Relaxed point defects in Zn5Te4Se (P3m1)

Each is one defect in a periodic cell, named by the atoms that it adds and removes. Nearby atoms may have rearranged, and its site needn't be the most stable one. Unless it was free, the lattice is the bulk crystal's, which may come from another functional.

One interstitial Br atom (BrSe8Te32Zn40, net moment 0.3 μB), relaxed in r2SCAN+rVV10 with the lattice free:
81
Lattice="-4.2442 -7.3697 -0.0039 -8.5361 0.0275 0.0287 0.1175 -0.0866 -34.7626" pbc="T T T"
Zn -6.186 -3.842 -34.726
Zn -4.116 -0.127 -34.739
Te -8.377 -0.241 -32.262
Te -10.425 -3.75 -32.164
Te -6.1 -3.869 -32.086
Te -4.141 -0.109 -32.09
Zn -3.922 -5.211 -31.374
Zn -8.305 -4.987 -31.225
Zn -6.271 -1.388 -31.193
Zn -1.988 -1.322 -31.217
Se -11.624 -5.723 -29.101
Se -8.273 -4.963 -28.751
Se -1.981 -1.247 -28.755
Br -4.493 -3.326 -28.715
Se -6.44 -1.086 -28.735
Zn -4.318 -7.404 -27.952
Zn -10.383 -3.775 -28.026
Zn -4.161 -0.07 -28.03
Zn -6.706 -3.421 -27.806
Te -8.507 -7.395 -25.385
Te -2.106 -3.716 -25.421
Te -4.263 -7.368 -25.347
Te -6.448 -3.666 -25.247
Zn -4.252 -4.897 -24.479
Zn -8.567 -4.949 -24.398
Zn -2.139 -1.264 -24.449
Zn -6.406 -1.189 -24.404
Se -8.544 -4.93 -21.954
Se -4.266 -4.917 -22.014
Se -2.145 -1.253 -21.995
Se -6.412 -1.213 -21.956
Zn -8.516 -7.386 -21.277
Zn -4.26 -7.379 -21.311
Zn -6.401 -3.689 -21.298
Zn -2.137 -3.711 -21.297
Te -4.237 -7.395 -18.669
Te -6.381 -3.7 -18.654
Te -2.112 -3.716 -18.658
Te -8.497 -7.39 -18.639
Zn -8.511 -4.926 -17.736
Zn -4.248 -4.938 -17.748
Zn -2.118 -1.257 -17.742
Zn -6.394 -1.24 -17.737
Te -8.512 -4.931 -15.103
Te -4.245 -4.944 -15.117
Te -2.121 -1.26 -15.112
Te -6.392 -1.246 -15.103
Zn -6.374 -3.709 -14.197
Zn -2.105 -3.725 -14.211
Zn -4.252 -0.026 -14.196
Zn 0.017 -0.039 -14.207
Te -10.625 -3.704 -11.55
Te -6.355 -3.718 -11.565
Te -4.235 -0.034 -11.563
Te -8.503 -0.02 -11.548
Zn -4.221 -4.958 -10.663
Zn -8.489 -4.942 -10.655
Zn -2.099 -1.272 -10.66
Zn -6.368 -1.258 -10.648
Te -4.219 -4.964 -8.031
Te -8.489 -4.945 -8.024
Te -6.37 -1.265 -8.017
Te -2.099 -1.276 -8.027
Zn -10.616 -3.715 -7.095
Zn -6.348 -3.73 -7.114
Zn -8.495 -0.03 -7.086
Zn -4.232 -0.038 -7.12
Te -10.596 -3.725 -4.463
Te -6.329 -3.742 -4.483
Te -8.478 -0.04 -4.453
Te -4.223 -0.039 -4.49
Zn -8.459 -4.957 -3.55
Zn -4.194 -4.972 -3.57
Zn -6.336 -1.286 -3.566
Zn -2.096 -1.285 -3.603
Te -2.127 -1.279 -0.976
Te -8.446 -4.955 -0.913
Te -4.181 -4.979 -0.938
Te -6.327 -1.306 -0.933
Zn -8.486 -0.083 -0.111
Zn -10.573 -3.702 -0.03
